Relaxed surfaces of SnTe2 (P-3m1)

Miller indices refer to the conventional cell with roughly a = 4.4 Å, c = 5.6 Å. A slab's termination, or an adsorbate's site, needn't be the most stable one. Unless it was free, the lattice is the bulk crystal's, which may come from another functional.

A (01-11) slab (6 Sn and 12 Te atoms), relaxed in RPBE:
18
Lattice="4.3654 0 0 0 13.6585 0 0 0 20.7463" pbc="T T F"
Te 4.023 4.857 6.618
Te 2.524 11.686 6.618
Te 2.491 2.356 7.104
Te 4.057 9.186 7.104
Sn 0.181 0.068 7.281
Sn 2.002 6.897 7.281
Te 2.078 6.746 10.253
Te 0.105 13.576 10.253
Sn 2.292 2.08 10.383
Sn 4.256 8.909 10.383
Te 0.105 4.242 10.513
Te 2.078 11.072 10.513
Sn 0.181 4.091 13.484
Sn 2.002 10.92 13.484
Te 2.491 1.803 13.661
Te 4.057 8.632 13.661
Te 2.524 6.132 14.148
Te 4.023 12.961 14.148

A (01-11) slab with N added as an adsorbate (1 N, 12 Sn and 24 Te atoms), relaxed in RPBE with the first 20 atoms held:
37
Lattice="8.7308 0 0 0 13.6585 0 0 0 20.7463" pbc="T T F"
Te 4.023 4.857 5.368
Te 8.389 4.857 5.368
Te 2.524 11.686 5.368
Te 6.89 11.686 5.368
Te 2.491 2.356 5.854
Te 6.856 2.356 5.854
Te 4.057 9.186 5.854
Te 8.422 9.186 5.854
Sn 0.181 0.068 6.031
Sn 4.546 0.068 6.031
Sn 2.002 6.897 6.031
Sn 6.367 6.897 6.031
Te 2.078 6.746 9.003
Te 6.443 6.746 9.003
Te 0.105 13.576 9.003
Te 4.47 13.576 9.003
Sn 2.292 2.08 9.133
Sn 6.657 2.08 9.133
Sn 4.256 8.909 9.133
Sn 8.621 8.909 9.133
Te 6.487 11.074 9.11
Te 2.118 11.052 9.18
Te 0.071 4.252 9.339
Te 4.447 4.238 9.442
Sn 6.521 10.775 12.019
Sn 2.141 10.774 12.116
Sn 0.076 4.494 12.28
Te 4.34 8.818 12.303
Te 8.709 8.786 12.322
Sn 4.312 3.852 12.442
Te 1.878 1.452 12.475
Te 6.919 1.371 12.793
N 0.193 2.506 12.89
Te 0.105 12.817 13.061
Te 2.299 5.899 13.183
Te 6.463 5.647 13.292
Te 4.987 12.845 13.259

A (01-11) slab (12 Sn and 24 Te atoms), relaxed in RPBE with the first 20 atoms held:
36
Lattice="8.7308 0 0 0 13.6585 0 0 0 20.7463" pbc="T T F"
Te 4.023 4.857 5.368
Te 8.389 4.857 5.368
Te 2.524 11.686 5.368
Te 6.89 11.686 5.368
Te 2.491 2.356 5.854
Te 6.856 2.356 5.854
Te 4.057 9.186 5.854
Te 8.422 9.186 5.854
Sn 0.181 0.068 6.031
Sn 4.546 0.068 6.031
Sn 2.002 6.897 6.031
Sn 6.367 6.897 6.031
Te 2.078 6.746 9.003
Te 6.443 6.746 9.003
Te 0.105 13.576 9.003
Te 4.47 13.576 9.003
Sn 2.292 2.08 9.133
Sn 6.657 2.08 9.133
Sn 4.256 8.909 9.133
Sn 8.621 8.909 9.133
Te 2.105 11.052 9.196
Te 6.467 11.053 9.199
Te 0.069 4.25 9.466
Te 4.438 4.255 9.469
Sn 2.13 10.835 12.156
Sn 6.485 10.84 12.159
Te 4.312 8.827 12.271
Te 8.674 8.838 12.276
Sn 0.004 3.922 12.456
Sn 4.376 3.928 12.463
Te 2.197 1.424 12.559
Te 6.556 1.427 12.553
Te 0.021 13.124 12.948
Te 4.386 13.116 12.986
Te 2.179 5.632 13.235
Te 6.555 5.634 13.248

A (01-11) slab with O added as an adsorbate (1 O, 12 Sn and 24 Te atoms), relaxed in RPBE with the first 20 atoms held:
37
Lattice="8.7308 0 0 0 13.6585 0 0 0 20.7463" pbc="T T F"
Te 4.023 4.857 5.368
Te 8.389 4.857 5.368
Te 2.524 11.686 5.368
Te 6.89 11.686 5.368
Te 2.491 2.356 5.854
Te 6.856 2.356 5.854
Te 4.057 9.186 5.854
Te 8.422 9.186 5.854
Sn 0.181 0.068 6.031
Sn 4.546 0.068 6.031
Sn 2.002 6.897 6.031
Sn 6.367 6.897 6.031
Te 2.078 6.746 9.003
Te 6.443 6.746 9.003
Te 0.105 13.576 9.003
Te 4.47 13.576 9.003
Sn 2.292 2.08 9.133
Sn 6.657 2.08 9.133
Sn 4.256 8.909 9.133
Sn 8.621 8.909 9.133
Te 6.48 11.046 9.197
Te 2.112 11.061 9.197
Te 0.043 4.293 9.339
Te 4.43 4.236 9.446
Sn 6.495 10.821 12.15
Te 8.666 8.796 12.218
Sn 2.144 10.829 12.153
Sn 8.664 4.546 12.263
Te 4.298 8.802 12.266
Sn 4.375 3.817 12.438
Te 6.729 1.451 12.503
Te 2.171 1.294 12.572
O 8.56 2.572 12.655
Te 0.01 12.932 12.993
Te 4.354 13.179 13.015
Te 6.37 5.819 13.206
Te 2.259 5.699 13.263

A (01-11) slab with O added as an adsorbate (1 O, 12 Sn and 24 Te atoms), relaxed in RPBE with the first 20 atoms held:
37
Lattice="8.7308 0 0 0 13.6585 0 0 0 20.7463" pbc="T T F"
Te 4.023 4.857 5.368
Te 8.389 4.857 5.368
Te 2.524 11.686 5.368
Te 6.89 11.686 5.368
Te 2.491 2.356 5.854
Te 6.856 2.356 5.854
Te 4.057 9.186 5.854
Te 8.422 9.186 5.854
Sn 0.181 0.068 6.031
Sn 4.546 0.068 6.031
Sn 2.002 6.897 6.031
Sn 6.367 6.897 6.031
Te 2.078 6.746 9.003
Te 6.443 6.746 9.003
Te 0.105 13.576 9.003
Te 4.47 13.576 9.003
Sn 2.292 2.08 9.133
Sn 6.657 2.08 9.133
Sn 4.256 8.909 9.133
Sn 8.621 8.909 9.133
Te 0.072 4.335 8.932
Te 2.116 11.049 9.227
Te 6.481 11.014 9.232
Te 4.39 4.28 9.581
O 0.511 4.025 10.829
Sn 2.137 10.847 12.186
Sn 6.494 10.828 12.186
Te 4.277 8.827 12.311
Te 8.653 8.826 12.281
Te 2.262 1.363 12.496
Te 6.683 1.519 12.611
Sn 4.316 3.945 12.596
Sn 8.613 4.01 12.823
Te 4.343 13.135 13.014
Te 8.723 13.119 12.985
Te 6.428 5.802 13.287
Te 2.185 5.524 13.702

A (01-11) slab with CO added as an adsorbate (1 C, 1 O, 12 Sn and 24 Te atoms), relaxed in RPBE with the first 20 atoms held:
38
Lattice="8.7308 0 0 0 13.6585 0 0 0 20.7463" pbc="T T F"
Te 4.023 4.857 5.368
Te 8.389 4.857 5.368
Te 2.524 11.686 5.368
Te 6.89 11.686 5.368
Te 2.491 2.356 5.854
Te 6.856 2.356 5.854
Te 4.057 9.186 5.854
Te 8.422 9.186 5.854
Sn 0.181 0.068 6.031
Sn 4.546 0.068 6.031
Sn 2.002 6.897 6.031
Sn 6.367 6.897 6.031
Te 2.078 6.746 9.003
Te 6.443 6.746 9.003
Te 0.105 13.576 9.003
Te 4.47 13.576 9.003
Sn 2.292 2.08 9.133
Sn 6.657 2.08 9.133
Sn 4.256 8.909 9.133
Sn 8.621 8.909 9.133
Te 2.105 11.052 9.196
Te 6.471 11.052 9.195
Te 0.071 4.25 9.477
Te 4.437 4.252 9.472
Sn 2.136 10.845 12.157
Sn 6.502 10.845 12.157
Te 4.315 8.835 12.273
Te 8.68 8.835 12.273
Sn 4.354 3.932 12.468
Sn 8.721 3.929 12.475
Te 2.203 1.436 12.555
Te 6.569 1.436 12.555
Te 0.009 13.129 12.964
Te 4.375 13.128 12.963
Te 6.534 5.648 13.234
Te 2.171 5.651 13.233
C 0.01 3.257 16.866
O 0.029 3.67 17.928

A (01-11) slab with H added as an adsorbate (1 H, 12 Sn and 24 Te atoms), relaxed in RPBE with the first 20 atoms held:
37
Lattice="8.7308 0 0 0 13.6585 0 0 0 20.7463" pbc="T T F"
Te 4.023 4.857 5.368
Te 8.389 4.857 5.368
Te 2.524 11.686 5.368
Te 6.89 11.686 5.368
Te 2.491 2.356 5.854
Te 6.856 2.356 5.854
Te 4.057 9.186 5.854
Te 8.422 9.186 5.854
Sn 0.181 0.068 6.031
Sn 4.546 0.068 6.031
Sn 2.002 6.897 6.031
Sn 6.367 6.897 6.031
Te 2.078 6.746 9.003
Te 6.443 6.746 9.003
Te 0.105 13.576 9.003
Te 4.47 13.576 9.003
Sn 2.292 2.08 9.133
Sn 6.657 2.08 9.133
Sn 4.256 8.909 9.133
Sn 8.621 8.909 9.133
Te 2.109 11.057 9.181
Te 6.473 11.052 9.201
Te 4.438 4.233 9.472
Te 0.057 4.252 9.477
Sn 2.142 10.754 12.112
Sn 6.499 10.825 12.156
Te 4.36 8.792 12.307
Te 8.686 8.802 12.287
Sn 4.505 3.685 12.417
Sn 8.58 3.766 12.414
Te 6.584 1.281 12.588
Te 2.204 1.37 12.638
Te 0.26 12.93 13.026
Te 4.456 13.038 13.022
Te 2.125 5.56 13.188
Te 6.481 5.575 13.243
H 2.119 4.832 14.706

A (01-11) slab with H added as an adsorbate (1 H, 12 Sn and 24 Te atoms), relaxed in RPBE with the first 20 atoms held:
37
Lattice="8.7308 0 0 0 13.6585 0 0 0 20.7463" pbc="T T F"
Te 4.023 4.857 5.368
Te 8.389 4.857 5.368
Te 2.524 11.686 5.368
Te 6.89 11.686 5.368
Te 2.491 2.356 5.854
Te 6.856 2.356 5.854
Te 4.057 9.186 5.854
Te 8.422 9.186 5.854
Sn 0.181 0.068 6.031
Sn 4.546 0.068 6.031
Sn 2.002 6.897 6.031
Sn 6.367 6.897 6.031
Te 2.078 6.746 9.003
Te 6.443 6.746 9.003
Te 0.105 13.576 9.003
Te 4.47 13.576 9.003
Sn 2.292 2.08 9.133
Sn 6.657 2.08 9.133
Sn 4.256 8.909 9.133
Sn 8.621 8.909 9.133
Te 6.477 11.048 9.207
Te 2.112 11.053 9.191
Te 0.061 4.25 9.478
Te 4.437 4.234 9.479
H 2.173 6.233 11.832
Sn 2.143 10.76 12.128
Sn 6.503 10.809 12.162
Te 4.357 8.786 12.298
Te 8.691 8.792 12.285
Sn 4.51 3.677 12.424
Sn 8.596 3.736 12.415
Te 6.579 1.266 12.631
Te 2.203 1.351 12.651
Te 0.208 12.945 13.043
Te 4.432 13.015 13.034
Te 6.507 5.549 13.245
Te 2.14 5.481 13.338
